Relaxed structures from a DFT study of these cases:
- MoO2Cl2 adsorbed on a full inhibitor layer of 1,3-diisopropylimidazol-2-ylidene (bound by IiPr + H* → C9H17N2*; 0.7 per nm²) on amorphous SiO2 with 4.1 OH per nm²
- the reaction O-H* + MoO2Cl2 → O-MoO2Cl* + HCl at a full inhibitor layer of 1,3-diisopropylimidazol-2-ylidene (bound by IiPr + H* → C9H17N2*; 0.7 per nm²) on amorphous SiO2 with 4.1 OH per nm²

They can include metastable forms and reference structures, such as a clean host or a free molecule. Learned potentials proposed many of the starting structures, and made any amorphous part.

A slab (C9Cl2H28MoN2O62Si29), relaxed in r2SCAN+rVV10 with the first 34 atoms held:
133
Lattice="12.0481 0 0 -0.1842 12.0409 0 0 0 27.5" pbc="T T F"
H 6.495 8.504 6
H 1.397 2.37 6.221
H 5.891 4.253 6.189
H 11.44 11.547 6.235
O 0.269 11.591 6.618
O 0.771 2.226 6.933
O 8.161 3.645 7.092
H 10.633 4.226 7.212
Si 6.606 3.958 7.436
Si 6.571 8.685 7.449
Si 0.771 0.764 7.654
O 7.192 10.182 7.743
H 2.94 4.14 7.884
Si 9.444 3.98 8.027
O 5.941 2.668 8.148
O 7.549 7.546 8.092
O 5.076 8.57 8.086
O 2.237 0.405 8.21
O 6.488 5.182 8.481
O 9.145 0.083 8.704
O 11.695 0.874 8.784
O 9.067 5.368 8.81
O 3.884 10.753 8.875
O 9.703 2.679 8.951
Si 7.654 6.183 8.968
Si 7.948 10.878 9
Si 3.326 0.06 9.347
Si 10.2 1.178 9.301
Si 4.285 9.267 9.312
O 8.806 9.659 9.647
O 2.968 8.441 9.835
O 6.863 11.426 10.101
O 5.329 9.28 10.562
O 2.308 11.819 10.685
Si 3.003 4.291 9.329
O 2.999 5.887 9.451
O 4.473 1.164 9.662
Si 5.361 2.519 9.671
O 4.374 3.747 9.989
O 1.794 3.584 10.149
O 7.324 6.429 10.533
Si 2.845 7.017 10.563
O 6.508 2.636 10.834
O 10.311 1.077 10.905
Si 9.206 9.475 11.214
O 1.398 6.8 11.258
O 11.718 3.231 11.549
O 10.691 10.002 11.483
O 4.137 7.012 11.561
Si 1.283 3.303 11.665
O 9 7.968 11.73
Si 7.1 11.475 11.701
O 9.026 3.165 11.785
Si 10.432 2.336 11.931
Si 4.96 8.387 11.9
Si 7.589 2.445 12.034
Si 7.663 7.075 11.97
Si 2.008 0.288 12.14
O 7.893 0.861 12.093
O 8.197 10.375 12.101
O 1.975 1.926 12.224
O 0.318 11.827 12.354
O 6.4 7.979 12.495
O 1.652 4.584 12.622
Si 1.129 6.135 12.717
O 5.845 11.231 12.692
O 3.943 9.224 12.835
Si 11.432 10.596 12.792
O 7.952 6.012 13.141
O 11.664 6.203 13.283
O 0.289 9.362 13.305
O 2.752 11.603 13.268
O 10.683 1.806 13.42
O 7.137 2.787 13.564
O 1.936 7.16 13.71
H 4.225 3.824 13.849
H 4.266 5.586 13.863
Si 3.347 10.244 13.941
O 10.364 11.214 13.865
Si 1.143 8.456 14.347
Si 5.943 11.212 14.334
Si 10.309 0.67 14.511
C 4.336 4.697 14.492
H 8.035 10.435 14.567
Si 8.224 6.321 14.732
Si 7.366 1.801 14.846
O 6.202 0.682 14.858
O 8.739 0.938 14.855
H 5.327 4.648 14.949
Si 11.245 6.522 14.86
O 9.705 6.969 14.863
O 2.286 9.464 14.892
O 7.138 10.237 14.862
O 4.572 10.616 14.92
H 2.263 4.665 15.075
H 7.169 8.312 15.074
O 7.134 7.374 15.317
O 0.085 7.811 15.374
C 3.247 4.66 15.547
O 8.138 4.959 15.563
O 11.232 0.731 15.818
H 3.282 2.538 15.828
O 11.673 5.28 15.768
H 5.174 6.789 15.842
O 7.115 2.63 16.228
H 11.062 4.619 16.18
H 11.019 1.463 16.426
C 3.361 3.434 16.445
N 3.283 5.886 16.376
C 4.262 6.788 16.416
H 5.468 9.003 16.852
H 6.979 2.077 17.015
H 4.324 3.432 16.957
Cl 10.066 3.255 17.198
H 2.562 3.405 17.186
C 2.324 6.235 17.3
N 3.961 7.703 17.338
Mo 7.801 4.597 17.439
H 1.407 5.68 17.399
H 3.386 10.313 17.371
O 6.167 5.066 17.473
C 4.882 8.788 17.747
C 2.751 7.373 17.907
C 4.098 10.025 18.144
O 8.589 5.852 18.23
H 4.796 10.849 18.293
H 6.362 7.406 18.523
H 2.286 7.977 18.663
C 5.801 8.282 18.848
Cl 7.476 2.959 19.128
H 6.51 9.066 19.118
H 3.567 9.876 19.086
H 5.225 8.02 19.738

A slab (C9Cl2H28MoN2O62Si29), relaxed in r2SCAN+rVV10 with the first 34 atoms held:
133
Lattice="12.0481 0 0 -0.1842 12.0409 0 0 0 27.5" pbc="T T F"
H 6.495 8.504 6
H 1.397 2.37 6.221
H 5.891 4.253 6.189
H 11.44 11.547 6.235
O 0.269 11.591 6.618
O 0.771 2.226 6.933
O 8.161 3.645 7.092
H 10.633 4.226 7.212
Si 6.606 3.958 7.436
Si 6.571 8.685 7.449
Si 0.771 0.764 7.654
O 7.192 10.182 7.743
H 2.94 4.14 7.884
Si 9.444 3.98 8.027
O 5.941 2.668 8.148
O 7.549 7.546 8.092
O 5.076 8.57 8.086
O 2.237 0.405 8.21
O 6.488 5.182 8.481
O 9.145 0.083 8.704
O 11.695 0.874 8.784
O 9.067 5.368 8.81
O 3.884 10.753 8.875
O 9.703 2.679 8.951
Si 7.654 6.183 8.968
Si 7.948 10.878 9
Si 3.326 0.06 9.347
Si 10.2 1.178 9.301
Si 4.285 9.267 9.312
O 8.806 9.659 9.647
O 2.968 8.441 9.835
O 6.863 11.426 10.101
O 5.329 9.28 10.562
O 2.308 11.819 10.685
Si 3.008 4.294 9.332
O 2.997 5.889 9.474
O 4.47 1.165 9.662
Si 5.364 2.517 9.666
O 4.38 3.748 9.989
O 1.803 3.586 10.157
O 7.308 6.424 10.53
Si 2.843 7.025 10.581
O 6.53 2.632 10.8
O 10.35 1.086 10.901
Si 9.2 9.472 11.215
O 1.404 6.805 11.297
O 10.689 9.987 11.499
O 11.734 3.254 11.568
O 4.13 7.031 11.585
Si 1.298 3.308 11.674
O 8.999 7.957 11.705
Si 7.112 11.487 11.706
O 9.053 3.177 11.767
Si 10.453 2.343 11.928
Si 4.964 8.402 11.91
O 7.964 0.863 12.021
Si 7.618 2.436 11.99
Si 7.657 7.08 11.958
Si 2.009 0.287 12.139
O 8.182 10.36 12.104
O 1.973 1.923 12.23
O 0.327 11.805 12.351
O 6.407 7.993 12.495
O 1.686 4.58 12.642
O 5.873 11.325 12.738
Si 1.16 6.128 12.758
Si 11.446 10.576 12.8
O 3.976 9.258 12.857
O 7.939 6.029 13.141
O 0.302 9.337 13.317
O 2.754 11.619 13.271
O 10.702 1.802 13.417
O 11.704 6.168 13.358
O 7.136 2.762 13.499
O 1.972 7.155 13.744
H 4.361 5.181 13.943
O 10.399 11.205 13.883
H 4.268 3.418 13.983
Si 3.367 10.277 13.957
Si 1.177 8.458 14.365
Si 5.944 11.305 14.39
Si 10.301 0.664 14.498
C 4.378 4.309 14.601
Si 8.271 6.414 14.703
O 9.698 7.201 14.727
H 8.018 10.505 14.699
O 8.721 0.894 14.786
Si 7.398 1.852 14.845
O 6.198 0.769 14.941
Si 11.191 6.613 14.869
O 2.307 9.48 14.902
O 7.104 10.286 14.914
O 4.565 10.692 14.943
H 5.349 4.243 15.098
H 2.291 4.37 15.1
H 7.083 8.306 15.069
O 7.118 7.37 15.327
O 0.127 7.811 15.408
C 3.254 4.338 15.616
O 8.495 5.117 15.599
H 7.968 4.284 15.671
O 11.176 0.771 15.839
O 11.331 5.38 15.899
H 3.201 2.225 15.966
H 5.284 6.366 16.001
O 7.386 2.866 16.067
H 10.521 4.896 16.124
N 3.303 5.592 16.404
H 10.846 1.386 16.515
C 4.327 6.44 16.491
C 3.286 3.14 16.554
H 5.398 8.824 16.732
H 4.224 3.111 17.108
H 1.318 5.566 17.227
C 2.272 6.064 17.183
H 2.457 3.166 17.262
N 3.982 7.444 17.299
H 3.349 10.047 17.48
C 2.7 7.227 17.745
C 4.904 8.55 17.666
Cl 9.706 2.89 17.753
O 6.277 4.276 18.036
Mo 7.274 2.907 18.096
O 6.311 1.523 18.152
H 6.493 7.191 18.239
C 4.127 9.745 18.181
H 4.813 10.583 18.3
H 2.19 7.915 18.392
C 5.937 8.032 18.655
H 6.641 8.83 18.89
H 3.68 9.542 19.156
H 5.458 7.708 19.58
Cl 7.854 3.023 20.327

A slab (C9ClH27MoN2O62Si29), relaxed in r2SCAN+rVV10 with the first 34 atoms held:
131
Lattice="12.0481 0 0 -0.1842 12.0409 0 0 0 27.5" pbc="T T F"
H 6.495 8.504 6
H 1.397 2.37 6.221
H 5.891 4.253 6.189
H 11.44 11.547 6.235
O 0.269 11.591 6.618
O 0.771 2.226 6.933
O 8.161 3.645 7.092
H 10.633 4.226 7.212
Si 6.606 3.958 7.436
Si 6.571 8.685 7.449
Si 0.771 0.764 7.654
O 7.192 10.182 7.743
H 2.94 4.14 7.884
Si 9.444 3.98 8.027
O 5.941 2.668 8.148
O 7.549 7.546 8.092
O 5.076 8.57 8.086
O 2.237 0.405 8.21
O 6.488 5.182 8.481
O 9.145 0.083 8.704
O 11.695 0.874 8.784
O 9.067 5.368 8.81
O 3.884 10.753 8.875
O 9.703 2.679 8.951
Si 7.654 6.183 8.968
Si 7.948 10.878 9
Si 3.326 0.06 9.347
Si 10.2 1.178 9.301
Si 4.285 9.267 9.312
O 8.806 9.659 9.647
O 2.968 8.441 9.835
O 6.863 11.426 10.101
O 5.329 9.28 10.562
O 2.308 11.819 10.685
Si 3.02 4.297 9.329
O 3.039 5.893 9.453
O 4.471 1.161 9.659
Si 5.365 2.511 9.664
O 4.382 3.739 9.995
O 1.804 3.614 10.157
O 7.316 6.409 10.539
Si 2.856 7.019 10.563
O 6.535 2.614 10.789
O 10.343 1.086 10.901
O 1.404 6.793 11.245
Si 9.184 9.463 11.22
O 11.722 3.259 11.533
O 10.664 9.999 11.508
O 4.127 7.031 11.586
Si 1.282 3.32 11.664
O 8.991 7.946 11.712
Si 7.106 11.489 11.705
O 9.044 3.179 11.757
Si 10.446 2.352 11.918
Si 4.968 8.399 11.91
O 7.969 0.857 12.035
Si 7.616 2.431 11.985
Si 7.658 7.055 11.977
Si 1.994 0.297 12.131
O 8.155 10.342 12.107
O 1.965 1.936 12.219
O 0.305 11.833 12.337
O 6.403 7.972 12.501
O 1.638 4.593 12.642
Si 1.129 6.15 12.71
O 5.857 11.339 12.728
Si 11.416 10.613 12.799
O 3.984 9.261 12.858
O 7.93 6.009 13.175
O 11.655 6.245 13.251
O 0.288 9.386 13.317
O 2.731 11.619 13.266
O 10.708 1.833 13.411
O 7.107 2.772 13.478
H 4.311 3.571 13.686
H 4.186 5.332 13.74
O 1.939 7.173 13.702
Si 3.36 10.282 13.947
O 10.362 11.246 13.875
C 4.371 4.441 14.341
Si 1.155 8.475 14.34
Si 5.94 11.31 14.377
Si 10.293 0.709 14.503
H 7.998 10.433 14.591
H 5.389 4.471 14.735
Si 8.284 6.399 14.739
O 9.657 7.295 14.671
O 8.728 0.996 14.818
Si 7.364 1.896 14.849
Si 11.138 6.66 14.763
O 6.206 0.765 14.943
O 2.304 9.473 14.889
O 7.094 10.28 14.891
O 4.552 10.711 14.937
H 2.353 4.183 15.024
H 7.051 8.249 15.103
O 7.095 7.318 15.372
O 0.093 7.818 15.366
C 3.353 4.281 15.454
H 3.627 2.176 15.746
O 8.551 5.119 15.658
O 11.155 5.356 15.686
O 11.203 0.787 15.822
H 5.185 6.48 15.861
H 7.575 3.765 16.009
O 7.192 2.864 16.105
C 3.651 3.086 16.348
N 3.288 5.514 16.274
H 10.992 1.522 16.425
C 4.232 6.452 16.368
H 5.13 8.874 16.677
H 4.647 3.172 16.786
H 2.911 2.991 17.144
O 10.283 3.042 17.098
Mo 9.997 4.715 17.129
C 2.236 5.863 17.088
H 1.333 5.279 17.154
N 3.811 7.394 17.215
H 2.963 9.93 17.369
C 4.634 8.568 17.6
C 2.565 7.043 17.68
C 3.751 9.701 18.085
H 6.314 7.348 18.236
H 4.368 10.591 18.204
O 11.032 5.372 18.299
H 2.002 7.657 18.358
Cl 8.117 4.976 18.496
C 5.675 8.143 18.623
H 6.308 8.996 18.868
H 3.308 9.474 19.057
H 5.194 7.796 19.54
